Relaxed structures from a DFT study of these cases:
- tricarbonyl(trimethylenemethane)ruthenium adsorbed on a full inhibitor layer of HCOOH (bound by HCOOH + OH* → CHO2* + H2O; 4.1 per nm²) on amorphous SiO2 with 4.1 OH per nm²
- the reaction Ru(tmm)(CO)3 → Ru(tmm)(CO)2* + CO (Ru(tmm)(CO)3 = tricarbonyl(trimethylenemethane)ruthenium) at a full inhibitor layer of HCOOH (bound by HCOOH + OH* → CHO2* + H2O; 4.1 per nm²) on amorphous SiO2 with 4.1 OH per nm²
- the reaction [CHO2]* + Ru(tmm)(CO)3 → [CHO2]Ru(tmm)(CO)2* + CO (Ru(tmm)(CO)3 = tricarbonyl(trimethylenemethane)ruthenium) at a full inhibitor layer of HCOOH (bound by HCOOH + OH* → CHO2* + H2O; 4.1 per nm²) on amorphous SiO2 with 4.1 OH per nm²
- tricarbonyl(trimethylenemethane)ruthenium adsorbed on a full inhibitor layer of HCOOH (bound by HCOOH + OH* → CHO2* + H2O; 4.1 per nm²), less one molecule per cell, on amorphous SiO2 with 4.1 OH per nm²
- the reaction O-H* + Ru(tmm)(CO)3 → O-Ru(CO)3(tmm·H)* (Ru(tmm)(CO)3 = tricarbonyl(trimethylenemethane)ruthenium) at a full inhibitor layer of HCOOH (bound by HCOOH + OH* → CHO2* + H2O; 4.1 per nm²), less one molecule per cell, on amorphous SiO2 with 4.1 OH per nm²
- the reaction [CHO2]* + Ru(tmm)(CO)3 → [CHO2]Ru(tmm)(CO)2* + CO (Ru(tmm)(CO)3 = tricarbonyl(trimethylenemethane)ruthenium) at a full inhibitor layer of HCOOH (bound by HCOOH + OH* → CHO2* + H2O; 4.1 per nm²), less one molecule per cell, on amorphous SiO2 with 4.1 OH per nm²
- the reaction Ru(tmm)(CO)3 → Ru(tmm)(CO)2* + CO (Ru(tmm)(CO)3 = tricarbonyl(trimethylenemethane)ruthenium) at a full inhibitor layer of HCOOH (bound by HCOOH + OH* → CHO2* + H2O; 4.1 per nm²), less one molecule per cell, on amorphous SiO2 with 4.1 OH per nm²

They can include metastable forms and reference structures, such as a clean host or a free molecule. Learned potentials proposed many of the starting structures, and made any amorphous part.

A slab (C6H12O66Si29), relaxed in r2SCAN+rVV10 with the first 34 atoms held:
113
Lattice="12.0481 0 0 -0.1842 12.0409 0 0 0 25" pbc="T T F"
H 6.495 8.504 6
H 1.397 2.37 6.221
H 5.891 4.253 6.189
H 11.44 11.547 6.235
O 0.269 11.591 6.618
O 0.771 2.226 6.933
O 8.161 3.645 7.092
H 10.633 4.226 7.212
Si 6.606 3.958 7.436
Si 6.571 8.685 7.449
Si 0.771 0.764 7.654
O 7.192 10.182 7.744
H 2.94 4.14 7.884
Si 9.444 3.98 8.027
O 5.941 2.668 8.148
O 7.549 7.546 8.092
O 5.076 8.57 8.086
O 2.237 0.405 8.21
O 6.488 5.182 8.481
O 9.145 0.083 8.704
O 11.695 0.874 8.784
O 9.067 5.368 8.81
O 3.884 10.753 8.875
O 9.703 2.679 8.951
Si 7.654 6.183 8.968
Si 7.948 10.878 9.001
Si 3.326 0.06 9.347
Si 10.2 1.178 9.301
Si 4.285 9.267 9.312
O 8.806 9.659 9.647
O 2.968 8.441 9.835
O 6.863 11.426 10.101
O 5.329 9.28 10.562
O 2.308 11.819 10.685
Si 3.001 4.293 9.327
O 2.979 5.888 9.462
O 4.471 1.166 9.659
Si 5.354 2.522 9.663
O 4.376 3.754 9.983
O 1.798 3.563 10.136
O 7.323 6.415 10.536
Si 2.836 7.02 10.575
O 6.521 2.639 10.801
O 10.321 1.091 10.909
Si 9.204 9.48 11.218
O 1.399 6.797 11.292
O 10.686 9.995 11.528
O 11.731 3.261 11.55
O 4.134 7.02 11.562
Si 1.304 3.304 11.661
O 8.999 7.965 11.717
Si 7.105 11.483 11.705
O 9.034 3.184 11.759
Si 10.444 2.369 11.907
Si 4.955 8.391 11.907
Si 7.592 2.464 12.002
Si 7.657 7.087 11.958
Si 2.002 0.28 12.141
O 7.892 0.878 12.103
O 8.197 10.383 12.086
O 1.957 1.914 12.22
O 0.313 11.805 12.332
O 6.401 7.978 12.494
O 1.699 4.576 12.606
O 5.851 11.24 12.7
Si 1.185 6.117 12.762
Si 11.419 10.612 12.833
O 3.969 9.228 12.869
O 7.961 6.029 13.149
O 2.77 11.593 13.234
O 11.704 6.136 13.347
O 10.685 1.862 13.421
O 0.216 9.367 13.417
O 7.135 2.863 13.513
O 1.944 7.205 13.708
O 10.344 11.279 13.888
Si 3.353 10.263 13.955
Si 5.901 11.314 14.336
Si 1.165 8.471 14.384
Si 10.229 0.728 14.463
Si 8.272 6.379 14.697
O 6.13 0.807 14.778
Si 7.314 1.891 14.811
Si 11.225 6.603 14.839
O 9.706 7.119 14.789
O 7.226 10.443 14.79
O 8.713 1.075 14.89
O 2.3 9.48 14.908
O 4.563 10.676 14.934
O 5.41 6.087 14.974
O 0.993 0.101 15.293
O 7.172 7.445 15.321
C 5.86 7.125 15.367
O 0.133 7.774 15.434
O 1.329 4.717 15.489
O 8.348 4.991 15.567
H 5.278 7.943 15.811
O 11.039 0.936 15.903
H 5.16 3.285 15.894
O 11.239 5.3 15.873
C 0.262 0.568 16.121
C 0.294 4.56 16.071
C 7.625 10.339 16.081
O 7.125 2.716 16.204
H 8.525 9.718 16.154
C 6.019 3.421 16.567
H 0.112 3.792 16.835
C 8.643 5.079 16.904
O 7.063 10.863 16.997
H 0.547 0.754 17.165
H 8.753 4.081 17.333
O 6.019 4.115 17.535
O 8.76 6.115 17.484

A slab (C13H18O69RuSi29), relaxed in r2SCAN+rVV10 with the first 34 atoms held:
130
Lattice="12.0481 0 0 -0.1842 12.0409 0 0 0 27.5" pbc="T T F"
H 6.495 8.504 6
H 1.397 2.37 6.221
H 5.891 4.253 6.189
H 11.44 11.547 6.235
O 0.269 11.591 6.618
O 0.771 2.226 6.933
O 8.161 3.645 7.092
H 10.633 4.226 7.212
Si 6.606 3.958 7.436
Si 6.571 8.685 7.449
Si 0.771 0.764 7.654
O 7.192 10.182 7.743
H 2.94 4.14 7.884
Si 9.444 3.98 8.027
O 5.941 2.668 8.148
O 7.549 7.546 8.092
O 5.076 8.57 8.086
O 2.237 0.405 8.21
O 6.488 5.182 8.481
O 9.145 0.083 8.704
O 11.695 0.874 8.784
O 9.067 5.368 8.81
O 3.884 10.753 8.875
O 9.703 2.679 8.951
Si 7.654 6.183 8.968
Si 7.948 10.878 9
Si 3.326 0.06 9.347
Si 10.2 1.178 9.301
Si 4.285 9.267 9.312
O 8.806 9.659 9.647
O 2.968 8.441 9.835
O 6.863 11.426 10.101
O 5.329 9.28 10.562
O 2.308 11.819 10.685
Si 3.004 4.295 9.327
O 3.018 5.893 9.431
O 4.474 1.162 9.657
Si 5.354 2.518 9.662
O 4.372 3.745 9.987
O 1.793 3.606 10.158
O 7.319 6.418 10.537
Si 2.862 7.012 10.552
O 6.519 2.639 10.8
O 10.311 1.086 10.909
O 1.416 6.779 11.248
Si 9.206 9.476 11.217
O 10.689 9.987 11.529
O 11.724 3.249 11.553
O 4.149 7.011 11.55
Si 1.294 3.304 11.675
O 8.993 7.961 11.721
Si 7.101 11.471 11.704
O 9.025 3.175 11.76
Si 10.435 2.357 11.917
Si 4.953 8.391 11.906
Si 7.584 2.459 12.003
Si 7.648 7.089 11.961
Si 2.001 0.278 12.145
O 7.866 0.871 12.115
O 8.209 10.388 12.086
O 1.961 1.915 12.209
O 0.316 11.792 12.33
O 6.4 7.99 12.499
O 1.668 4.575 12.644
Si 1.169 6.128 12.713
O 5.848 11.186 12.687
Si 11.414 10.609 12.836
O 3.941 9.209 12.856
O 7.928 6.025 13.155
O 2.766 11.583 13.238
O 11.682 6.19 13.261
O 10.663 1.851 13.427
O 0.204 9.356 13.422
O 7.122 2.857 13.517
O 1.932 7.181 13.697
O 10.361 11.279 13.905
Si 3.342 10.247 13.95
Si 5.904 11.267 14.323
Si 1.153 8.454 14.379
Si 10.235 0.728 14.492
O 6.129 0.765 14.738
Si 8.28 6.355 14.698
Si 7.301 1.855 14.793
Si 11.238 6.562 14.791
O 9.719 7.074 14.764
O 7.232 10.405 14.787
O 8.7 1.057 14.896
O 2.283 9.47 14.904
O 4.563 10.635 14.925
O 5.343 6.262 14.983
O 1.059 0.681 15.188
C 5.895 7.226 15.434
O 7.226 7.431 15.379
O 0.136 7.729 15.425
H 5.505 3.866 15.509
O 8.324 4.954 15.556
O 11.396 5.165 15.63
O 11.004 0.925 15.939
H 5.395 8.061 15.942
C 0.29 0.892 16.088
C 7.612 10.343 16.089
O 7.039 2.66 16.198
H 8.532 9.757 16.195
C 6.077 3.566 16.392
C -0.034 4.852 16.8
C 8.773 4.992 16.858
C 3.878 1.398 17.037
O 7.008 10.865 16.979
H 0.573 1.076 17.129
O 0.024 3.727 17.184
H 8.76 3.995 17.308
H 0.39 5.722 17.32
O 9.121 6.001 17.395
O 5.876 4.054 17.477
O 3.343 0.579 17.594
H 8.635 1.935 18.18
H 6.443 0.821 18.402
C 8.502 2.351 19.174
C 6.36 1.235 19.4
Ru 6.56 3.48 19.522
H 9.378 2.804 19.622
H 5.573 0.826 20.022
C 7.539 1.733 20.027
C 7.259 5.175 19.976
C 4.849 3.834 20.22
O 7.701 6.161 20.369
O 3.828 3.999 20.725
C 7.3 2.446 21.256
H 8.137 2.932 21.742
H 6.527 2.082 21.922

A slab (C12H18O68RuSi29), relaxed in r2SCAN+rVV10 with the first 34 atoms held:
128
Lattice="12.0481 0 0 -0.1842 12.0409 0 0 0 27.5" pbc="T T F"
H 6.495 8.504 6
H 1.397 2.37 6.221
H 5.891 4.253 6.189
H 11.44 11.547 6.235
O 0.269 11.591 6.618
O 0.771 2.226 6.933
O 8.161 3.645 7.092
H 10.633 4.226 7.212
Si 6.606 3.958 7.436
Si 6.571 8.685 7.449
Si 0.771 0.764 7.654
O 7.192 10.182 7.743
H 2.94 4.14 7.884
Si 9.444 3.98 8.027
O 5.941 2.668 8.148
O 7.549 7.546 8.092
O 5.076 8.57 8.086
O 2.237 0.405 8.21
O 6.488 5.182 8.481
O 9.145 0.083 8.704
O 11.695 0.874 8.784
O 9.067 5.368 8.81
O 3.884 10.753 8.875
O 9.703 2.679 8.951
Si 7.654 6.183 8.968
Si 7.948 10.878 9
Si 3.326 0.06 9.347
Si 10.2 1.178 9.301
Si 4.285 9.267 9.312
O 8.806 9.659 9.647
O 2.968 8.441 9.835
O 6.863 11.426 10.101
O 5.329 9.28 10.562
O 2.308 11.819 10.685
Si 3.004 4.295 9.326
O 3.02 5.893 9.429
O 4.474 1.162 9.657
Si 5.355 2.518 9.663
O 4.371 3.745 9.987
O 1.792 3.608 10.156
O 7.317 6.419 10.536
Si 2.862 7.012 10.551
O 6.517 2.641 10.805
O 10.31 1.086 10.908
O 1.417 6.778 11.246
Si 9.203 9.475 11.218
O 10.686 9.986 11.528
O 11.723 3.249 11.551
O 4.148 7.01 11.551
Si 1.293 3.303 11.672
O 8.989 7.961 11.723
Si 7.1 11.473 11.705
O 9.025 3.177 11.761
Si 10.434 2.358 11.916
Si 4.952 8.391 11.905
Si 7.584 2.459 12.007
Si 7.645 7.087 11.961
Si 2 0.279 12.144
O 7.868 0.872 12.113
O 8.205 10.387 12.086
O 1.96 1.914 12.206
O 0.315 11.792 12.325
O 6.397 7.986 12.502
O 1.669 4.573 12.642
Si 1.17 6.126 12.711
O 5.846 11.197 12.691
Si 11.416 10.606 12.831
O 3.941 9.21 12.856
O 7.922 6.018 13.151
O 2.763 11.582 13.237
O 11.682 6.191 13.254
O 10.663 1.85 13.424
O 0.211 9.353 13.411
O 7.128 2.853 13.524
O 1.934 7.176 13.698
O 10.369 11.274 13.906
Si 3.341 10.247 13.95
Si 5.9 11.273 14.328
Si 1.154 8.452 14.374
Si 10.242 0.723 14.489
Si 8.28 6.343 14.694
O 6.125 0.771 14.751
Si 7.311 1.848 14.798
Si 11.237 6.562 14.784
O 9.716 7.069 14.754
O 7.226 10.405 14.786
O 8.704 1.04 14.889
O 2.282 9.467 14.903
O 4.561 10.636 14.926
O 5.365 6.2 15.036
O 1.063 0.736 15.164
O 7.225 7.418 15.378
O 0.132 7.731 15.418
O 8.33 4.94 15.549
C 5.9 7.189 15.451
H 5.455 3.785 15.639
O 11.403 5.164 15.62
O 11.011 0.932 15.934
H 5.387 8.028 15.94
C 0.3 0.939 16.07
C 7.625 10.345 16.082
O 7.08 2.641 16.215
H 8.539 9.746 16.176
C 6.09 3.495 16.483
C 11.962 4.871 16.825
C 8.799 4.979 16.843
O 7.046 10.881 16.979
H 0.588 1.15 17.104
O 11.978 3.755 17.241
H 8.799 3.983 17.295
H 0.334 5.746 17.34
O 9.148 5.992 17.373
O 5.921 3.946 17.59
H 8.691 1.842 18.108
H 6.485 0.783 18.534
C 8.65 2.268 19.104
C 6.512 1.201 19.534
H 9.57 2.709 19.472
Ru 6.765 3.439 19.6
C 7.752 1.68 20.045
C 7.514 5.128 19.994
H 5.775 0.823 20.23
C 5.123 3.827 20.433
O 7.991 6.107 20.363
O 4.154 4.008 21.026
C 7.633 2.417 21.278
H 8.52 2.891 21.682
H 6.915 2.079 22.015

A slab (C12H18O68RuSi29), relaxed in r2SCAN+rVV10 with the first 34 atoms held:
128
Lattice="12.0481 0 0 -0.1842 12.0409 0 0 0 30" pbc="T T F"
H 6.495 8.504 6
H 1.397 2.37 6.221
H 5.891 4.253 6.189
H 11.44 11.547 6.235
O 0.269 11.591 6.618
O 0.771 2.226 6.933
O 8.161 3.645 7.092
H 10.633 4.226 7.212
Si 6.606 3.958 7.436
Si 6.571 8.685 7.449
Si 0.771 0.764 7.654
O 7.192 10.182 7.744
H 2.94 4.14 7.884
Si 9.444 3.98 8.027
O 5.941 2.668 8.148
O 7.549 7.546 8.092
O 5.076 8.57 8.086
O 2.237 0.405 8.21
O 6.488 5.182 8.481
O 9.145 0.083 8.704
O 11.695 0.874 8.784
O 9.067 5.368 8.81
O 3.884 10.753 8.875
O 9.703 2.679 8.951
Si 7.654 6.183 8.968
Si 7.948 10.878 9.001
Si 3.326 0.06 9.346
Si 10.2 1.178 9.301
Si 4.285 9.267 9.312
O 8.806 9.659 9.647
O 2.968 8.441 9.835
O 6.863 11.426 10.101
O 5.329 9.28 10.562
O 2.308 11.819 10.685
Si 3.008 4.296 9.332
O 3.013 5.892 9.461
O 4.473 1.162 9.656
Si 5.356 2.515 9.66
O 4.377 3.745 9.988
O 1.799 3.605 10.162
O 7.302 6.459 10.515
Si 2.854 7.022 10.571
O 6.532 2.627 10.783
O 10.328 1.096 10.905
Si 9.193 9.476 11.219
O 1.406 6.801 11.273
O 11.721 3.277 11.546
O 10.672 10.004 11.508
O 4.132 7.031 11.582
Si 1.29 3.309 11.676
O 9.008 7.96 11.735
Si 7.097 11.48 11.709
O 9.03 3.163 11.78
Si 10.45 2.361 11.923
Si 4.974 8.395 11.923
Si 7.589 2.44 11.991
Si 7.671 7.074 11.952
Si 1.995 0.284 12.138
O 7.917 0.863 12.08
O 8.165 10.354 12.091
O 1.951 1.92 12.215
O 0.306 11.808 12.306
O 6.407 7.933 12.525
O 1.669 4.582 12.648
Si 1.153 6.129 12.727
O 5.849 11.289 12.728
Si 11.421 10.611 12.806
O 4.005 9.235 12.899
O 7.997 5.903 13.008
O 2.756 11.582 13.223
O 11.676 6.16 13.308
O 0.241 9.358 13.346
O 10.759 1.812 13.403
O 7.037 2.807 13.48
O 1.909 7.165 13.739
O 10.353 11.244 13.88
Si 3.345 10.271 13.965
H 5.737 5.399 14.314
Si 1.133 8.476 14.365
Si 5.899 11.324 14.368
Si 10.276 0.706 14.461
O 9.221 4.18 14.542
Si 8.551 5.642 14.497
O 8.745 1.069 14.815
Si 7.363 1.901 14.801
O 7.136 10.319 14.793
O 6.209 0.784 14.898
Si 11.262 6.512 14.858
O 9.67 6.749 14.935
O 2.282 9.467 14.896
O 4.526 10.741 14.954
O 1.024 0.146 15.288
O 3.798 2.779 15.394
H 9.538 3.869 15.416
C 5.989 5.606 15.366
O 0.051 7.806 15.39
O 7.316 5.822 15.573
O 11.609 5.209 15.798
O 11.039 0.879 15.911
C 0.729 4.535 15.913
H 1.626 5.175 15.857
H 8.488 9.401 15.963
C 7.789 10.248 15.973
C 0.29 0.618 16.115
O 0.761 3.356 16.082
O 7.141 2.808 16.155
O 5.196 5.645 16.254
C 3.747 2.552 16.515
O 7.635 11.004 16.886
H 0.59 0.882 17.134
O 9.147 3.308 17.061
C 7.953 3.189 17.15
H 3.054 11.607 17.22
H 5.611 0.237 17.401
H 7.38 3.406 18.057
C 2.894 12.025 18.206
C 5.391 0.643 18.378
Ru 3.713 2.132 18.39
H 1.943 11.8 18.675
C 2.004 2.879 18.811
H 6.25 0.93 18.974
C 4.741 3.63 18.971
C 4.205 0.222 19.053
O 0.984 3.297 19.121
O 5.396 4.486 19.359
C 3.915 0.923 20.265
H 2.975 0.731 20.767
H 4.738 1.229 20.9

A slab (C12H18O68RuSi29), relaxed in r2SCAN+rVV10 with the first 34 atoms held:
128
Lattice="12.0481 0 0 -0.1842 12.0409 0 0 0 30" pbc="T T F"
H 6.495 8.504 6
H 1.397 2.37 6.221
H 5.891 4.253 6.189
H 11.44 11.547 6.235
O 0.269 11.591 6.618
O 0.771 2.226 6.933
O 8.161 3.645 7.092
H 10.633 4.226 7.212
Si 6.606 3.958 7.436
Si 6.571 8.685 7.449
Si 0.771 0.764 7.654
O 7.192 10.182 7.744
H 2.94 4.14 7.884
Si 9.444 3.98 8.027
O 5.941 2.668 8.148
O 7.549 7.546 8.092
O 5.076 8.57 8.086
O 2.237 0.405 8.21
O 6.488 5.182 8.481
O 9.145 0.083 8.704
O 11.695 0.874 8.784
O 9.067 5.368 8.81
O 3.884 10.753 8.875
O 9.703 2.679 8.951
Si 7.654 6.183 8.968
Si 7.948 10.878 9.001
Si 3.326 0.06 9.346
Si 10.2 1.178 9.301
Si 4.285 9.267 9.312
O 8.806 9.659 9.647
O 2.968 8.441 9.835
O 6.863 11.426 10.101
O 5.329 9.28 10.562
O 2.308 11.819 10.685
Si 3.001 4.293 9.329
O 3.002 5.891 9.441
O 4.475 1.163 9.659
Si 5.356 2.52 9.665
O 4.373 3.748 9.985
O 1.795 3.593 10.158
O 7.315 6.431 10.529
Si 2.858 7.014 10.56
O 6.519 2.645 10.81
O 10.317 1.086 10.907
Si 9.208 9.475 11.214
O 1.421 6.784 11.275
O 10.697 9.979 11.505
O 11.731 3.245 11.567
O 4.151 7.011 11.551
Si 1.303 3.297 11.678
O 9.002 7.963 11.719
Si 7.106 11.475 11.705
O 9.036 3.175 11.771
Si 10.443 2.351 11.922
Si 4.961 8.386 11.905
Si 7.594 2.459 12.006
Si 7.657 7.089 11.956
Si 2.005 0.275 12.146
O 7.884 0.873 12.095
O 8.208 10.386 12.087
O 1.968 1.908 12.213
O 0.321 11.785 12.326
O 6.408 7.991 12.496
O 1.688 4.565 12.644
Si 1.18 6.112 12.734
O 5.856 11.231 12.711
Si 11.438 10.578 12.81
O 3.96 9.208 12.868
O 7.95 6.008 13.117
O 2.764 11.574 13.239
O 11.694 6.162 13.283
O 10.673 1.82 13.424
O 0.243 9.329 13.377
O 7.141 2.827 13.533
O 1.945 7.156 13.728
O 10.386 11.227 13.891
Si 3.338 10.24 13.953
Si 5.894 11.278 14.346
Si 1.153 8.434 14.381
Si 10.252 0.675 14.467
Si 8.276 6.258 14.687
O 6.144 0.758 14.839
O 8.705 0.963 14.846
Si 7.338 1.83 14.801
Si 11.231 6.53 14.808
O 9.704 7.016 14.822
O 7.197 10.368 14.795
O 5.35 6.22 14.924
O 2.278 9.461 14.907
O 4.55 10.645 14.936
O 1.074 0.797 15.175
C 5.904 7.21 15.318
O 7.229 7.387 15.319
O 0.101 7.74 15.41
O 8.437 4.929 15.543
O 11.468 5.144 15.646
H 5.393 8.093 15.729
O 11.004 0.858 15.924
H 7.724 4.358 15.873
H 3.348 5.195 15.907
C 7.687 10.312 16.049
C 0.286 0.948 16.069
H 8.569 9.663 16.087
O 7.172 2.739 16.162
H 2.311 3.918 16.744
H 3.37 7.492 16.745
C 10.972 4.677 16.813
C 2.742 4.912 16.759
O 7.217 10.898 16.983
H 0.549 1.169 17.109
O 11.18 3.559 17.175
C 7.037 2.242 17.443
H 10.385 5.413 17.38
H 7.029 1.144 17.482
C 2.074 5.933 17.5
C 2.782 7.174 17.597
O 6.568 5.986 17.903
C 5.492 5.74 18.211
H 2.378 7.963 18.219
O 6.938 2.975 18.37
C 1.44 5.507 18.711
Ru 3.68 5.465 18.735
H 0.988 4.525 18.751
C 3.886 3.662 19.347
H 1.018 6.256 19.37
O 3.962 2.567 19.665
C 3.869 6.327 20.43
O 3.939 6.852 21.443

A slab (C12H18O68RuSi29), relaxed in r2SCAN+rVV10 with the first 34 atoms held:
128
Lattice="12.0481 0 0 -0.1842 12.0409 0 0 0 30" pbc="T T F"
H 6.495 8.504 6
H 1.397 2.37 6.221
H 5.891 4.253 6.189
H 11.44 11.547 6.235
O 0.269 11.591 6.618
O 0.771 2.226 6.933
O 8.161 3.645 7.092
H 10.633 4.226 7.212
Si 6.606 3.958 7.436
Si 6.571 8.685 7.449
Si 0.771 0.764 7.654
O 7.192 10.182 7.744
H 2.94 4.14 7.884
Si 9.444 3.98 8.027
O 5.941 2.668 8.148
O 7.549 7.546 8.092
O 5.076 8.57 8.086
O 2.237 0.405 8.21
O 6.488 5.182 8.481
O 9.145 0.083 8.704
O 11.695 0.874 8.784
O 9.067 5.368 8.81
O 3.884 10.753 8.875
O 9.703 2.679 8.951
Si 7.654 6.183 8.968
Si 7.948 10.878 9.001
Si 3.326 0.06 9.346
Si 10.2 1.178 9.301
Si 4.285 9.267 9.312
O 8.806 9.659 9.647
O 2.968 8.441 9.835
O 6.863 11.426 10.101
O 5.329 9.28 10.562
O 2.308 11.819 10.685
Si 3 4.297 9.329
O 2.978 5.891 9.475
O 4.468 1.167 9.66
Si 5.353 2.522 9.661
O 4.375 3.755 9.983
O 1.796 3.571 10.136
O 7.324 6.449 10.524
Si 2.839 7.026 10.586
O 6.521 2.634 10.794
O 10.341 1.104 10.903
Si 9.198 9.479 11.218
O 1.411 6.798 11.325
O 10.683 10.009 11.502
O 11.735 3.293 11.559
O 4.135 7.03 11.578
O 9.033 3.184 11.745
Si 1.308 3.313 11.663
O 9.016 7.967 11.739
Si 7.107 11.491 11.709
Si 10.451 2.383 11.904
Si 4.975 8.393 11.916
Si 7.599 2.458 11.986
Si 7.673 7.085 11.962
Si 2.007 0.288 12.134
O 7.925 0.879 12.077
O 8.185 10.375 12.089
O 1.956 1.918 12.21
O 0.325 11.806 12.36
O 6.414 7.96 12.5
O 1.744 4.57 12.617
O 5.863 11.303 12.732
Si 1.225 6.105 12.794
Si 11.426 10.595 12.808
O 3.994 9.243 12.878
O 7.981 5.939 13.051
O 2.755 11.601 13.242
O 10.724 1.822 13.384
O 11.764 6.077 13.424
O 0.239 9.345 13.36
O 7.095 2.831 13.493
O 1.971 7.211 13.738
O 10.388 11.246 13.897
Si 3.368 10.277 13.951
Si 10.28 0.709 14.444
Si 1.164 8.481 14.373
Si 5.916 11.356 14.374
O 9.31 4.225 14.512
Si 8.608 5.674 14.503
Si 7.381 1.902 14.8
O 7.229 10.467 14.811
O 6.183 0.835 14.878
O 8.755 1.049 14.85
Si 11.299 6.524 14.926
O 9.71 6.808 14.909
O 2.28 9.521 14.902
O 4.549 10.74 14.939
H 9.585 3.869 15.38
O 6.584 7.704 15.435
O 0.109 7.814 15.426
O 2.837 1.551 15.464
O 1.594 4.829 15.597
O 7.422 5.63 15.67
O 11.259 1.02 15.754
C 6.556 6.619 15.942
O 11.489 5.305 16.043
C 7.55 10.264 16.109
O 7.212 2.768 16.198
C 0.587 4.626 16.216
H 8.432 9.624 16.192
C 2.915 1.296 16.576
H 5.822 6.297 16.692
C 11.078 0.368 16.913
O 9.287 3.16 16.989
H 0.467 3.863 16.995
O 6.942 10.742 17.024
C 8.092 3.088 17.142
O 10.125 11.499 17.062
H 4.017 10.582 17.286
H 1.553 10.564 17.413
H 11.731 0.772 17.694
H 7.59 3.294 18.092
C 4.032 11.008 18.279
Ru 3.016 0.866 18.446
C 1.622 11.012 18.397
H 5.006 11.081 18.743
C 4.5 2.001 18.821
C 1.661 2.069 19.033
H 0.704 11.043 18.973
O 5.408 2.658 19.064
C 2.867 10.929 19.097
O 0.832 2.77 19.406
C 2.923 11.678 20.314
H 3.868 11.75 20.838
H 2.032 11.748 20.926

A slab (C5H12O65Si29), relaxed in r2SCAN+rVV10 with the first 34 atoms held:
111
Lattice="12.0481 0 0 -0.1842 12.0409 0 0 0 25" pbc="T T F"
H 6.495 8.504 6
H 1.397 2.37 6.221
H 5.891 4.253 6.189
H 11.44 11.547 6.235
O 0.269 11.591 6.618
O 0.771 2.226 6.933
O 8.161 3.645 7.092
H 10.633 4.226 7.212
Si 6.606 3.958 7.436
Si 6.571 8.685 7.449
Si 0.771 0.764 7.654
O 7.192 10.182 7.744
H 2.94 4.14 7.884
Si 9.444 3.98 8.027
O 5.941 2.668 8.148
O 7.549 7.546 8.092
O 5.076 8.57 8.086
O 2.237 0.405 8.21
O 6.488 5.182 8.481
O 9.145 0.083 8.704
O 11.695 0.874 8.784
O 9.067 5.368 8.81
O 3.884 10.753 8.875
O 9.703 2.679 8.951
Si 7.654 6.183 8.968
Si 7.948 10.878 9.001
Si 3.326 0.06 9.347
Si 10.2 1.178 9.301
Si 4.285 9.267 9.312
O 8.806 9.659 9.647
O 2.968 8.441 9.835
O 6.863 11.426 10.101
O 5.329 9.28 10.562
O 2.308 11.819 10.685
Si 3.002 4.297 9.329
O 2.981 5.891 9.478
O 4.467 1.167 9.661
Si 5.353 2.521 9.661
O 4.377 3.755 9.984
O 1.799 3.567 10.134
O 7.322 6.45 10.523
Si 2.838 7.027 10.588
O 6.523 2.634 10.791
O 10.341 1.102 10.903
Si 9.197 9.478 11.218
O 1.407 6.795 11.32
O 10.682 10.008 11.497
O 11.735 3.291 11.555
O 4.129 7.035 11.584
O 9.036 3.183 11.744
Si 1.308 3.311 11.659
O 9.013 7.966 11.739
Si 7.107 11.49 11.71
Si 10.453 2.381 11.903
Si 4.971 8.399 11.919
Si 7.601 2.457 11.983
Si 7.668 7.086 11.962
Si 2.008 0.286 12.136
O 7.926 0.879 12.076
O 8.187 10.376 12.088
O 1.954 1.917 12.214
O 0.327 11.802 12.358
O 6.41 7.962 12.5
O 1.743 4.568 12.613
O 5.864 11.3 12.733
Si 1.22 6.103 12.789
Si 11.426 10.591 12.804
O 3.989 9.259 12.871
O 7.976 5.937 13.049
O 2.754 11.621 13.262
O 10.729 1.82 13.384
O 11.758 6.072 13.416
O 0.234 9.337 13.352
O 7.098 2.834 13.489
O 1.967 7.206 13.734
O 10.39 11.244 13.894
Si 3.369 10.285 13.96
Si 10.283 0.706 14.442
Si 1.163 8.479 14.368
Si 5.918 11.35 14.378
O 9.306 4.223 14.515
Si 8.603 5.672 14.5
Si 7.384 1.9 14.792
O 7.234 10.467 14.814
O 6.188 0.835 14.867
O 8.761 1.053 14.851
Si 11.294 6.524 14.916
O 9.706 6.806 14.903
O 2.276 9.518 14.891
O 4.552 10.74 14.945
H 9.583 3.873 15.384
O 6.585 7.704 15.413
O 0.105 7.811 15.417
O 1.59 4.832 15.576
O 7.418 5.63 15.668
O 11.266 1.011 15.752
C 6.552 6.624 15.929
O 11.487 5.306 16.035
C 7.549 10.265 16.116
O 7.213 2.769 16.189
C 0.587 4.631 16.202
H 8.428 9.62 16.199
H 5.813 6.309 16.677
C 11.094 0.346 16.904
O 9.278 3.163 17.004
H 0.477 3.869 16.984
O 6.943 10.748 17.027
C 8.081 3.083 17.14
O 10.127 11.492 17.057
H 11.763 0.731 17.684
H 7.573 3.282 18.091
